Relaxed structures from a DFT study of interstitial F next to interstitial F in GaN (P63mc)

They can include metastable forms and reference structures, such as a clean host or a free molecule. Learned potentials proposed many of the starting structures, and made any amorphous part.

A periodic cell (F2Ga150N150, charge -1, net moment 1 μB), relaxed in HSE06:
302
Lattice="15.9242 0 0 -7.9621 13.7908 0 0 0 15.534" pbc="T T T"
Ga 3.177 1.841 -0.002
Ga 6.37 1.84 -0.001
Ga 9.562 1.844 0
Ga -0.028 1.903 0.017
Ga 12.756 1.877 0.002
Ga 7.969 4.596 0.002
Ga 11.188 4.593 0.002
Ga -3.144 7.3 0.017
Ga 6.377 7.358 -0.001
Ga -4.768 10.106 0
Ga -1.595 10.106 -0.001
Ga 4.783 10.119 -0.001
Ga 7.967 10.117 0.001
Ga -6.372 12.884 0
Ga -3.186 12.871 0.001
Ga 0 12.872 -0.001
Ga 3.187 12.879 0.002
F -1.567 3.211 0.914
F -2.78 5.312 0.915
N 1.581 4.583 1.935
N 4.771 4.599 1.95
N -0.018 7.354 1.935
N 1.59 10.108 1.95
N 0.065 1.784 2
N 3.195 1.834 1.956
N 6.366 1.839 1.953
N 9.533 1.827 1.958
N 12.68 1.809 1.992
N 7.942 4.596 1.956
N 11.091 4.562 1.992
N 3.172 7.349 1.952
N -3.201 7.44 2
N 6.365 7.356 1.953
N 9.554 7.353 1.953
N -4.789 10.129 1.954
N -1.592 10.126 1.956
N 4.775 10.11 1.953
N 7.959 10.112 1.955
N -6.363 12.855 1.954
N -3.184 12.872 1.956
N -0.002 12.869 1.953
N 3.174 12.855 1.956
N 6.367 12.873 1.953
Ga 1.624 0.886 2.609
Ga 4.781 0.919 2.589
Ga 7.952 0.915 2.588
Ga 11.118 0.9 2.604
Ga 14.326 0.932 2.587
Ga 3.183 3.675 2.58
Ga 6.359 3.677 2.587
Ga 9.522 3.663 2.604
Ga 1.569 6.423 2.58
Ga 4.771 6.436 2.583
Ga 7.962 6.434 2.584
Ga 11.155 6.426 2.587
Ga -3.199 9.239 2.609
Ga -0.003 9.195 2.58
Ga 3.181 9.19 2.583
Ga 6.368 9.194 2.586
Ga 9.555 9.192 2.585
Ga 1.586 11.944 2.587
Ga -4.778 11.952 2.59
Ga -1.591 11.957 2.589
Ga 4.775 11.953 2.584
Ga 7.96 11.954 2.585
Ga 0.069 3.604 2.676
Ga 12.697 3.654 2.666
N -1.532 4.632 2.703
Ga -1.622 6.533 2.676
N 4.779 0.917 4.544
N 7.952 0.914 4.544
N 3.19 3.677 4.538
N 6.362 3.675 4.541
N 1.587 6.433 4.541
N 4.776 6.436 4.538
N 7.956 6.436 4.54
N 0.001 9.2 4.538
N 3.184 9.194 4.538
N 6.368 9.193 4.541
N 9.552 9.196 4.542
N 1.585 11.948 4.541
N 4.773 11.948 4.54
N 7.962 11.95 4.542
N -4.776 11.953 4.545
N -1.594 11.955 4.544
N 1.609 0.901 4.563
N 11.127 0.902 4.56
N 14.328 0.916 4.553
N 0.048 3.644 4.642
N 12.69 3.65 4.637
N 9.529 3.67 4.56
N 11.142 6.435 4.553
N -1.598 6.495 4.642
N -3.193 9.218 4.563
Ga 0.009 1.808 5.205
Ga 3.189 1.838 5.181
Ga 6.367 1.838 5.179
Ga 9.543 1.833 5.184
Ga 12.724 1.815 5.2
Ga -1.597 4.595 5.158
Ga 1.612 4.599 5.204
Ga 4.777 4.597 5.173
Ga 7.948 4.598 5.179
Ga 11.118 4.596 5.2
Ga -3.208 7.379 5.205
Ga 0.011 7.372 5.204
Ga 3.184 7.355 5.167
Ga 6.367 7.356 5.174
Ga 9.549 7.356 5.172
Ga -4.786 10.122 5.186
Ga -1.592 10.118 5.181
Ga 1.592 10.114 5.173
Ga 4.776 10.112 5.174
Ga 7.96 10.112 5.175
Ga -6.367 12.861 5.186
Ga -3.186 12.871 5.18
Ga -0.003 12.87 5.179
Ga 3.178 12.86 5.179
Ga 6.367 12.867 5.172
N 3.189 1.838 7.133
N 6.368 1.839 7.134
N 9.546 1.834 7.134
N 12.734 1.821 7.149
N -1.593 4.597 7.13
N 1.608 4.603 7.15
N 4.78 4.599 7.127
N 7.952 4.601 7.131
N 11.128 4.603 7.149
N 0.012 7.366 7.15
N 3.192 7.36 7.121
N 6.368 7.357 7.128
N 9.543 7.361 7.126
N -4.784 10.118 7.138
N -1.591 10.119 7.133
N 1.595 10.115 7.127
N 4.778 10.112 7.128
N 7.96 10.113 7.13
N -6.369 12.864 7.138
N -3.186 12.871 7.135
N -0.001 12.871 7.134
N 3.182 12.862 7.131
N 6.369 12.86 7.126
N 0.004 1.821 7.151
N -3.199 7.368 7.151
Ga 0.001 3.675 7.747
Ga 12.734 3.675 7.745
Ga -1.594 6.439 7.747
Ga 1.6 0.912 7.769
Ga 4.778 0.919 7.771
Ga 7.958 0.918 7.772
Ga 11.135 0.91 7.763
Ga 14.332 0.905 7.762
Ga 3.195 3.674 7.768
Ga 6.367 3.678 7.769
Ga 9.54 3.673 7.763
Ga 1.604 6.443 7.763
Ga 4.779 6.437 7.763
Ga 7.959 6.437 7.766
Ga 11.134 6.444 7.762
Ga -3.188 9.205 7.769
Ga 0.002 9.206 7.768
Ga 3.186 9.196 7.763
Ga 6.369 9.194 7.766
Ga 9.551 9.195 7.769
Ga 4.776 11.949 7.766
Ga 7.961 11.949 7.769
Ga -4.778 11.952 7.775
Ga -1.593 11.954 7.771
Ga 1.591 11.951 7.769
N 1.604 0.913 9.716
N 4.78 0.919 9.723
N 7.959 0.918 9.724
N 11.132 0.909 9.708
N 14.337 0.905 9.703
N 0.01 3.675 9.701
N 3.2 3.672 9.713
N 6.369 3.677 9.721
N 9.538 3.67 9.708
N 12.731 3.673 9.7
N -1.59 6.446 9.701
N 1.608 6.446 9.703
N 4.782 6.437 9.716
N 7.961 6.437 9.719
N 11.137 6.448 9.703
N -3.185 9.208 9.716
N 0.002 9.211 9.713
N 3.188 9.198 9.716
N 6.371 9.195 9.719
N 9.554 9.197 9.722
N -4.776 11.954 9.727
N -1.592 11.955 9.723
N 1.591 11.953 9.721
N 4.777 11.952 9.719
N 7.965 11.951 9.722
Ga 0.003 1.829 10.327
Ga 12.737 1.818 10.31
Ga -1.592 4.598 10.309
Ga 1.609 4.605 10.317
Ga 11.127 4.606 10.31
Ga -3.193 7.364 10.327
Ga 0.014 7.367 10.317
Ga 3.187 1.838 10.359
Ga 6.37 1.84 10.361
Ga 9.553 1.838 10.358
Ga 4.782 4.599 10.357
Ga 7.96 4.597 10.359
Ga 3.194 7.361 10.353
Ga 6.372 7.357 10.357
Ga 9.552 7.359 10.359
Ga -4.777 10.115 10.363
Ga -1.592 10.117 10.359
Ga 1.596 10.117 10.357
Ga 4.78 10.116 10.357
Ga 7.963 10.115 10.36
Ga -6.368 12.872 10.363
Ga -3.184 12.873 10.362
Ga 0 12.872 10.361
Ga 3.184 12.87 10.359
Ga 6.371 12.868 10.359
N 12.737 1.796 12.24
N 11.108 4.617 12.24
N 0.004 1.823 12.268
N 3.185 1.841 12.31
N 6.37 1.84 12.312
N 9.557 1.841 12.309
N -1.594 4.597 12.258
N 1.629 4.617 12.254
N 4.786 4.601 12.307
N 7.959 4.599 12.309
N -3.197 7.368 12.268
N 0.035 7.378 12.254
N 3.2 7.364 12.303
N 6.375 7.359 12.308
N 9.553 7.361 12.307
N -4.775 10.116 12.314
N -1.591 10.114 12.31
N 1.6 10.119 12.307
N 4.783 10.117 12.308
N 7.965 10.116 12.311
N -6.367 12.873 12.314
N -3.183 12.873 12.313
N 0.001 12.872 12.312
N 3.185 12.869 12.309
N 6.374 12.868 12.307
Ga 12.684 3.646 12.79
Ga 0.043 3.674 12.833
Ga -1.575 6.475 12.833
Ga 4.777 0.921 12.95
Ga 7.966 0.922 12.949
Ga 11.153 0.92 12.95
Ga 14.332 0.925 12.936
Ga 3.192 3.682 12.938
Ga 6.373 3.679 12.948
Ga 9.557 3.684 12.95
Ga 1.603 6.442 12.923
Ga 4.784 6.439 12.945
Ga 7.967 6.437 12.948
Ga 11.152 6.434 12.936
Ga 0.007 9.198 12.938
Ga 3.191 9.199 12.945
Ga 6.374 9.197 12.947
Ga 9.557 9.195 12.95
Ga -1.592 11.952 12.95
Ga 1.595 11.955 12.948
Ga 4.78 11.957 12.948
Ga 7.964 11.955 12.95
Ga 1.587 0.924 12.954
Ga -3.184 9.188 12.954
Ga -4.776 11.953 12.951
N 12.625 3.612 14.669
N 0.082 3.703 14.742
N -1.53 6.495 14.742
N 1.581 0.932 14.903
N 4.776 0.92 14.9
N 7.962 0.92 14.9
N 11.148 0.914 14.9
N 14.337 0.919 14.884
N 3.198 3.681 14.891
N 6.371 3.679 14.899
N 9.55 3.682 14.9
N 1.615 6.449 14.879
N 4.786 6.44 14.897
N 7.965 6.438 14.899
N 11.149 6.441 14.884
N -3.18 9.179 14.903
N 0.009 9.204 14.891
N 3.192 9.2 14.897
N 6.374 9.197 14.898
N 9.556 9.196 14.901
N -4.777 11.953 14.901
N -1.593 11.951 14.9
N 1.594 11.954 14.899
N 4.78 11.955 14.899
N 7.964 11.953 14.901
Ga -1.647 4.566 15.097
Ga 1.593 4.606 15.5
Ga 4.781 4.599 15.53
Ga 0.008 7.352 15.5
Ga 3.193 7.36 15.53
Ga 9.569 7.352 15.529
Ga 1.596 10.117 15.53
Ga 6.373 12.886 15.529

A periodic cell (F2Ga150N150, charge -2), relaxed in HSE06:
302
Lattice="15.9242 0 0 -7.9621 13.7908 0 0 0 15.534" pbc="T T T"
Ga 3.172 1.842 0.002
Ga 6.369 1.839 0.002
Ga 9.565 1.845 0.002
Ga -0.036 1.909 0.025
Ga 12.761 1.88 0.005
Ga 4.779 4.597 -0.001
Ga 7.97 4.594 0.004
Ga 11.193 4.595 0.005
Ga -3.142 7.289 0.025
Ga 3.19 7.358 0
Ga 6.376 7.356 0.003
Ga -4.766 10.103 0.003
Ga -1.596 10.101 0.002
Ga 1.593 10.115 -0.001
Ga 4.781 10.119 0.003
Ga 7.967 10.116 0.005
Ga -6.373 12.886 0.003
Ga -3.187 12.87 0.005
Ga 0 12.871 0.002
Ga 3.186 12.88 0.004
F -1.579 3.18 0.885
F -2.813 5.317 0.885
N 1.577 4.583 1.935
N -0.021 7.349 1.935
N 0.061 1.789 2
N 3.194 1.834 1.957
N 6.364 1.838 1.955
N 9.53 1.825 1.959
N 12.676 1.803 1.988
N 4.768 4.597 1.951
N 7.939 4.595 1.956
N 11.084 4.56 1.988
N 3.172 7.348 1.954
N -3.198 7.433 2
N 6.365 7.355 1.955
N 9.554 7.352 1.954
N -4.788 10.127 1.955
N -1.592 10.124 1.957
N 1.588 10.105 1.951
N 4.774 10.109 1.955
N 7.959 10.112 1.957
N -6.363 12.856 1.955
N -3.185 12.871 1.958
N -0.004 12.868 1.955
N 3.171 12.852 1.956
N 6.367 12.872 1.954
Ga 1.615 0.893 2.613
Ga 4.778 0.919 2.592
Ga 7.952 0.914 2.591
Ga 11.121 0.902 2.607
Ga 14.325 0.941 2.589
Ga 3.171 3.677 2.584
Ga 6.357 3.677 2.588
Ga 9.526 3.664 2.607
Ga 1.561 6.418 2.584
Ga 4.769 6.434 2.585
Ga 7.963 6.432 2.585
Ga 11.162 6.419 2.589
Ga -3.197 9.227 2.613
Ga -0.008 9.183 2.584
Ga 3.179 9.188 2.585
Ga 6.368 9.193 2.588
Ga 9.556 9.19 2.587
Ga 1.585 11.941 2.588
Ga -4.78 11.951 2.591
Ga -1.592 11.953 2.592
Ga 4.775 11.955 2.585
Ga 7.959 11.956 2.587
Ga 0.021 3.632 2.689
Ga 12.729 3.672 2.66
Ga -1.622 6.477 2.689
N -1.557 4.618 2.888
N 4.781 0.916 4.547
N 7.951 0.913 4.546
N 3.213 3.675 4.54
N 6.364 3.674 4.542
N 1.59 6.435 4.545
N 4.778 6.437 4.54
N 7.954 6.436 4.541
N 0.012 9.22 4.54
N 3.186 9.195 4.54
N 6.368 9.193 4.543
N 9.55 9.197 4.544
N 1.586 11.949 4.542
N 4.774 11.945 4.541
N 7.962 11.947 4.544
N -4.776 11.953 4.546
N -1.594 11.957 4.547
N 1.621 0.883 4.565
N 11.118 0.888 4.561
N 14.33 0.913 4.555
N 12.628 3.614 4.649
N 9.513 3.669 4.561
N 11.14 6.438 4.555
N -3.202 9.237 4.565
N 0.129 3.596 4.665
N -1.599 6.589 4.665
Ga -1.583 4.603 4.925
Ga 0.023 1.797 5.212
Ga 3.188 1.838 5.179
Ga 6.367 1.838 5.18
Ga 9.545 1.833 5.182
Ga 12.717 1.811 5.201
Ga 1.629 4.592 5.212
Ga 4.784 4.597 5.175
Ga 7.946 4.597 5.181
Ga 11.112 4.592 5.201
Ga -3.21 7.396 5.212
Ga 0.014 7.389 5.212
Ga 3.182 7.354 5.168
Ga 6.368 7.356 5.175
Ga 9.551 7.354 5.172
Ga -4.789 10.126 5.188
Ga -1.592 10.117 5.179
Ga 1.595 10.119 5.175
Ga 4.777 10.112 5.175
Ga 7.959 10.112 5.177
Ga -6.365 12.856 5.188
Ga -3.186 12.871 5.181
Ga -0.002 12.87 5.18
Ga 3.177 12.858 5.181
Ga 6.367 12.869 5.172
N 3.191 1.837 7.135
N 6.369 1.839 7.136
N 9.545 1.834 7.135
N -1.589 4.599 7.059
N 4.784 4.599 7.131
N 7.95 4.601 7.134
N 3.197 7.362 7.124
N 6.369 7.357 7.131
N 9.54 7.363 7.128
N -4.785 10.12 7.142
N -1.591 10.12 7.135
N 1.597 10.118 7.131
N 4.779 10.111 7.131
N 7.959 10.112 7.133
N -6.368 12.861 7.142
N -3.186 12.871 7.138
N -0.001 12.871 7.136
N 3.182 12.86 7.134
N 6.369 12.855 7.128
N 0.005 1.809 7.16
N 12.734 1.811 7.154
N 1.62 4.608 7.159
N 11.12 4.607 7.154
N -3.208 7.375 7.16
N 0.023 7.374 7.159
Ga -0.015 3.685 7.703
Ga 12.756 3.687 7.699
Ga -1.593 6.419 7.703
Ga 1.6 0.912 7.772
Ga 4.778 0.919 7.772
Ga 7.959 0.918 7.772
Ga 11.137 0.911 7.763
Ga 14.332 0.904 7.762
Ga 3.196 3.674 7.77
Ga 6.368 3.678 7.772
Ga 9.543 3.674 7.763
Ga 1.607 6.444 7.764
Ga 4.779 6.437 7.764
Ga 7.959 6.437 7.767
Ga 11.133 6.444 7.762
Ga -3.187 9.205 7.772
Ga 0.002 9.205 7.77
Ga 3.186 9.195 7.764
Ga 6.369 9.194 7.767
Ga 9.551 9.195 7.77
Ga 4.777 11.949 7.767
Ga 7.961 11.949 7.77
Ga -4.778 11.952 7.779
Ga -1.593 11.953 7.772
Ga 1.592 11.951 7.772
N 1.607 0.912 9.72
N 4.78 0.918 9.725
N 7.958 0.917 9.726
N 11.13 0.908 9.708
N 14.337 0.902 9.704
N 0.01 3.675 9.68
N 3.203 3.67 9.716
N 6.37 3.676 9.724
N 9.536 3.669 9.708
N 12.733 3.674 9.677
N -1.59 6.446 9.68
N 1.611 6.447 9.706
N 4.783 6.437 9.719
N 7.961 6.436 9.721
N 11.134 6.449 9.704
N -3.185 9.21 9.72
N 0.002 9.213 9.716
N 3.188 9.198 9.719
N 6.371 9.195 9.722
N 9.554 9.198 9.724
N 7.965 11.95 9.724
N -4.776 11.953 9.731
N -1.592 11.956 9.726
N 1.591 11.953 9.724
N 4.777 11.951 9.721
Ga 0.002 1.835 10.316
Ga 12.737 1.825 10.297
Ga -1.591 4.598 10.288
Ga 1.603 4.601 10.307
Ga 11.134 4.603 10.297
Ga -3.187 7.359 10.316
Ga 0.009 7.362 10.308
Ga 3.188 1.837 10.362
Ga 6.37 1.839 10.363
Ga 9.553 1.838 10.358
Ga 4.781 4.598 10.36
Ga 7.962 4.597 10.36
Ga 3.193 7.36 10.356
Ga 6.372 7.356 10.359
Ga 9.553 7.358 10.359
Ga -4.776 10.114 10.365
Ga -1.592 10.117 10.362
Ga 1.596 10.116 10.36
Ga 4.779 10.116 10.359
Ga 7.964 10.114 10.362
Ga -6.369 12.872 10.365
Ga -3.184 12.872 10.364
Ga 0 12.872 10.363
Ga 3.184 12.872 10.36
Ga 6.371 12.869 10.359
N 12.737 1.796 12.231
N -1.593 4.597 12.242
N 1.628 4.616 12.248
N 11.108 4.617 12.231
N 0.034 7.377 12.248
N 0.004 1.825 12.261
N 3.185 1.84 12.312
N 6.37 1.839 12.314
N 9.556 1.84 12.309
N 4.785 4.601 12.31
N 7.959 4.599 12.31
N -3.195 7.366 12.261
N 3.2 7.364 12.305
N 6.374 7.358 12.311
N 9.551 7.361 12.307
N -4.775 10.115 12.316
N -1.592 10.113 12.312
N 1.6 10.119 12.31
N 4.782 10.116 12.311
N 7.965 10.115 12.313
N -6.368 12.873 12.316
N -3.184 12.872 12.316
N 0 12.872 12.314
N 3.185 12.868 12.31
N 6.373 12.866 12.307
Ga 12.687 3.647 12.783
Ga 0.038 3.676 12.831
Ga -1.574 6.47 12.831
Ga 11.156 0.922 12.949
Ga 14.332 0.927 12.931
Ga 3.187 3.683 12.939
Ga 9.561 3.684 12.949
Ga 1.6 6.44 12.921
Ga 4.783 6.439 12.948
Ga 7.968 6.436 12.95
Ga 11.153 6.432 12.931
Ga 0.006 9.194 12.939
Ga 3.19 9.198 12.948
Ga 6.374 9.196 12.949
Ga 4.78 11.957 12.95
Ga 1.583 0.927 12.955
Ga 4.775 0.921 12.953
Ga 7.967 0.922 12.952
Ga 6.373 3.679 12.951
Ga -3.183 9.182 12.955
Ga 9.557 9.193 12.952
Ga -1.592 11.95 12.953
Ga -4.777 11.952 12.955
Ga 1.595 11.955 12.951
Ga 7.963 11.955 12.952
N 12.62 3.609 14.657
N 0.083 3.706 14.737
N -1.526 6.493 14.738
N 1.579 0.932 14.903
N 4.774 0.92 14.903
N 7.961 0.919 14.902
N 11.147 0.913 14.898
N 14.337 0.913 14.875
N 3.196 3.681 14.891
N 6.37 3.678 14.901
N 9.549 3.681 14.898
N 1.615 6.449 14.876
N 4.785 6.439 14.899
N 7.964 6.437 14.901
N 11.144 6.443 14.875
N -3.181 9.176 14.903
N 0.009 9.202 14.891
N 3.191 9.199 14.899
N 6.373 9.196 14.901
N 9.555 9.196 14.902
N -1.594 11.95 14.903
N -4.778 11.952 14.904
N 1.593 11.953 14.901
N 4.779 11.953 14.901
N 7.964 11.952 14.902
Ga -1.65 4.564 15.115
Ga 1.589 4.606 15.507
Ga 0.006 7.348 15.507
Ga 9.57 7.349 15.531
Ga 6.373 12.888 15.531

A periodic cell (F2Ga150N150, charge -1, net moment 1 μB), relaxed in DD-r2SCAN (18.4% exact exchange):
302
Lattice="15.8551 0 0 -7.9275 13.7309 0 0 0 15.4707" pbc="T T T"
Ga 3.161 1.832 -0.001
Ga 6.341 1.831 0
Ga 9.52 1.835 0.001
Ga -0.03 1.895 0.018
Ga 12.7 1.869 0.003
Ga 7.933 4.575 0.003
Ga 11.14 4.572 0.003
Ga -3.13 7.266 0.018
Ga 6.349 7.325 0
Ga -4.748 10.061 0.001
Ga -1.589 10.061 -0.001
Ga 4.761 10.075 0
Ga 7.931 10.072 0.002
Ga -6.345 12.828 0.001
Ga -3.173 12.815 0.002
Ga -0.001 12.815 0
Ga 3.172 12.822 0.003
F -1.567 3.193 0.904
F -2.775 5.286 0.904
N 3.18 1.826 1.948
N 6.337 1.83 1.945
N 1.574 4.562 1.927
N 4.749 4.578 1.942
N 7.906 4.576 1.948
N -0.019 7.321 1.927
N 3.158 7.316 1.944
N 6.337 7.323 1.945
N 9.511 7.32 1.945
N -4.769 10.084 1.946
N -1.586 10.081 1.948
N 1.582 10.063 1.942
N 4.753 10.066 1.945
N 7.923 10.067 1.947
N -6.336 12.798 1.946
N -3.172 12.816 1.948
N -0.004 12.812 1.945
N 3.158 12.798 1.948
N 6.338 12.816 1.945
N 0.063 1.775 1.992
N 9.49 1.818 1.95
N 12.623 1.8 1.985
N 11.041 4.54 1.985
N -3.188 7.406 1.992
Ga 1.615 0.881 2.599
Ga 4.759 0.914 2.579
Ga 7.916 0.909 2.579
Ga 11.068 0.894 2.594
Ga 14.263 0.927 2.577
Ga 9.479 3.646 2.594
Ga 3.169 3.658 2.57
Ga 6.33 3.66 2.577
Ga 1.561 6.394 2.57
Ga 4.75 6.407 2.573
Ga 7.926 6.405 2.574
Ga 11.105 6.397 2.577
Ga 3.167 9.149 2.573
Ga -3.186 9.198 2.599
Ga -0.005 9.154 2.57
Ga 6.339 9.153 2.576
Ga 9.512 9.151 2.575
Ga -4.758 11.9 2.58
Ga -1.586 11.904 2.579
Ga 1.578 11.891 2.577
Ga 4.753 11.901 2.574
Ga 7.924 11.901 2.575
Ga 0.068 3.587 2.664
Ga 12.641 3.637 2.653
N -1.525 4.612 2.681
Ga -1.616 6.505 2.664
N 1.6 0.897 4.545
N 4.757 0.913 4.526
N 7.917 0.91 4.525
N 11.077 0.897 4.542
N 14.265 0.911 4.534
N 3.175 3.66 4.52
N 6.333 3.658 4.523
N 9.486 3.653 4.542
N 1.579 6.405 4.522
N 4.754 6.407 4.519
N 7.92 6.407 4.521
N 11.092 6.407 4.534
N -3.18 9.177 4.545
N 0 9.159 4.52
N 3.169 9.153 4.519
N 6.339 9.153 4.522
N 9.509 9.155 4.523
N -4.757 11.9 4.527
N -1.588 11.902 4.526
N 1.577 11.895 4.523
N 4.752 11.895 4.521
N 7.927 11.897 4.523
N 0.045 3.628 4.622
N 12.635 3.634 4.616
N -1.592 6.465 4.622
Ga -1.591 4.574 5.14
Ga 3.169 7.322 5.147
Ga 0.007 1.799 5.184
Ga 3.174 1.829 5.16
Ga 6.338 1.829 5.159
Ga 9.5 1.824 5.163
Ga 12.668 1.807 5.178
Ga 1.604 4.578 5.183
Ga 4.755 4.576 5.153
Ga 7.913 4.577 5.159
Ga 11.069 4.575 5.178
Ga -3.195 7.346 5.184
Ga 0.01 7.339 5.183
Ga 6.339 7.323 5.154
Ga 9.506 7.323 5.151
Ga -4.766 10.077 5.166
Ga -1.586 10.073 5.16
Ga 1.584 10.069 5.153
Ga 4.754 10.067 5.154
Ga 7.924 10.068 5.155
Ga -6.341 12.804 5.166
Ga -3.173 12.815 5.16
Ga -0.004 12.814 5.159
Ga 3.163 12.803 5.159
Ga 6.338 12.81 5.151
N 0.003 1.813 7.122
N 3.174 1.829 7.104
N 6.339 1.83 7.105
N 9.503 1.825 7.105
N 12.678 1.812 7.12
N -1.587 4.577 7.102
N 1.6 4.582 7.12
N 4.758 4.578 7.098
N 7.916 4.58 7.102
N 11.079 4.582 7.12
N -3.186 7.335 7.122
N 0.011 7.334 7.12
N 3.177 7.327 7.092
N 6.339 7.324 7.099
N 9.501 7.329 7.097
N -4.764 10.073 7.109
N -1.586 10.074 7.104
N 1.587 10.071 7.098
N 4.756 10.067 7.099
N 7.924 10.068 7.101
N -6.343 12.807 7.109
N -3.173 12.815 7.106
N -0.002 12.814 7.105
N 3.167 12.805 7.102
N 6.34 12.803 7.097
Ga 1.592 0.907 7.738
Ga 4.757 0.914 7.74
Ga 7.922 0.913 7.741
Ga 11.086 0.905 7.732
Ga 14.268 0.9 7.731
Ga 0.001 3.658 7.716
Ga 3.18 3.658 7.736
Ga 6.338 3.661 7.738
Ga 9.497 3.656 7.732
Ga 12.677 3.658 7.714
Ga -1.589 6.411 7.716
Ga 1.596 6.414 7.732
Ga 4.757 6.408 7.732
Ga 7.923 6.409 7.735
Ga 11.084 6.415 7.731
Ga -3.175 9.165 7.738
Ga 0.001 9.165 7.736
Ga 3.171 9.155 7.732
Ga 6.34 9.153 7.735
Ga 9.508 9.155 7.738
Ga -4.758 11.9 7.745
Ga -1.587 11.902 7.74
Ga 1.583 11.898 7.738
Ga 4.755 11.896 7.735
Ga 7.925 11.896 7.738
N 1.596 0.909 9.677
N 4.758 0.914 9.684
N 7.923 0.913 9.685
N 11.082 0.904 9.668
N 14.274 0.9 9.663
N 0.009 3.658 9.662
N 3.185 3.655 9.673
N 6.341 3.66 9.681
N 9.495 3.653 9.668
N 12.674 3.656 9.66
N -1.584 6.418 9.662
N 1.601 6.417 9.663
N 4.76 6.408 9.676
N 7.926 6.408 9.68
N 11.087 6.42 9.663
N -3.172 9.167 9.677
N 0.001 9.17 9.673
N 3.173 9.158 9.676
N 6.343 9.155 9.68
N 9.512 9.157 9.682
N -4.756 11.901 9.687
N -1.587 11.903 9.684
N 1.583 11.9 9.681
N 4.755 11.899 9.68
N 7.929 11.898 9.682
Ga 0.002 1.82 10.285
Ga 3.172 1.829 10.318
Ga 6.341 1.831 10.319
Ga 9.51 1.83 10.317
Ga 12.68 1.809 10.267
Ga -1.586 4.577 10.267
Ga 1.601 4.584 10.276
Ga 4.76 4.578 10.316
Ga 7.925 4.577 10.317
Ga 11.078 4.585 10.267
Ga -3.18 7.331 10.285
Ga 0.013 7.334 10.276
Ga 3.179 7.328 10.312
Ga 6.344 7.324 10.315
Ga 9.509 7.326 10.317
Ga -4.757 10.071 10.321
Ga -1.587 10.072 10.318
Ga 1.588 10.073 10.316
Ga 4.758 10.071 10.315
Ga 7.928 10.07 10.318
Ga -6.342 12.815 10.321
Ga -3.171 12.816 10.321
Ga -0.001 12.815 10.319
Ga 3.169 12.814 10.317
Ga 6.342 12.811 10.317
N 0.003 1.814 12.218
N 12.681 1.787 12.189
N -1.588 4.576 12.207
N 1.621 4.596 12.204
N 11.058 4.597 12.189
N -3.184 7.335 12.218
N 0.034 7.345 12.204
N 3.17 1.832 12.26
N 6.342 1.831 12.262
N 9.515 1.832 12.259
N 4.764 4.581 12.258
N 7.924 4.578 12.259
N 3.185 7.332 12.253
N 6.346 7.326 12.258
N 9.511 7.328 12.257
N -4.755 10.071 12.264
N -1.586 10.069 12.26
N 1.592 10.075 12.258
N 4.761 10.072 12.258
N 7.93 10.071 12.261
N -6.34 12.817 12.264
N -3.171 12.816 12.263
N 0 12.816 12.262
N 3.17 12.812 12.259
N 6.345 12.812 12.257
Ga 12.627 3.629 12.737
Ga 0.041 3.658 12.781
Ga -1.569 6.446 12.781
Ga 1.579 0.92 12.902
Ga 4.755 0.916 12.898
Ga 7.931 0.918 12.897
Ga 11.104 0.915 12.898
Ga 14.269 0.92 12.884
Ga 3.177 3.666 12.887
Ga 6.345 3.663 12.897
Ga 9.515 3.667 12.898
Ga 1.595 6.414 12.871
Ga 4.763 6.411 12.893
Ga 7.932 6.408 12.896
Ga 11.102 6.405 12.884
Ga -3.171 9.147 12.902
Ga 0.006 9.158 12.887
Ga 3.176 9.159 12.893
Ga 6.345 9.156 12.894
Ga 9.515 9.154 12.898
Ga -4.757 11.9 12.9
Ga -1.586 11.899 12.898
Ga 1.587 11.903 12.897
Ga 4.759 11.904 12.896
Ga 7.928 11.902 12.898
N 12.567 3.595 14.606
N 0.081 3.687 14.682
N -1.523 6.466 14.682
N 1.572 0.927 14.843
N 4.754 0.915 14.84
N 7.926 0.915 14.839
N 11.099 0.909 14.84
N 14.273 0.915 14.824
N 3.183 3.665 14.831
N 6.343 3.662 14.839
N 9.508 3.666 14.84
N 1.608 6.421 14.819
N 4.764 6.411 14.837
N 7.93 6.409 14.839
N 11.1 6.412 14.824
N -3.168 9.137 14.843
N 0.008 9.163 14.831
N 3.177 9.159 14.837
N 6.345 9.156 14.838
N 9.514 9.155 14.841
N -4.758 11.9 14.841
N -1.587 11.898 14.84
N 1.586 11.901 14.839
N 4.758 11.902 14.839
N 7.929 11.901 14.841
Ga -1.642 4.545 15.038
Ga 1.586 4.586 15.437
Ga 0.007 7.32 15.437
Ga 4.76 4.578 15.467
Ga 3.179 7.328 15.468
Ga 9.526 7.319 15.467
Ga 1.588 10.072 15.467
Ga 6.344 12.83 15.467
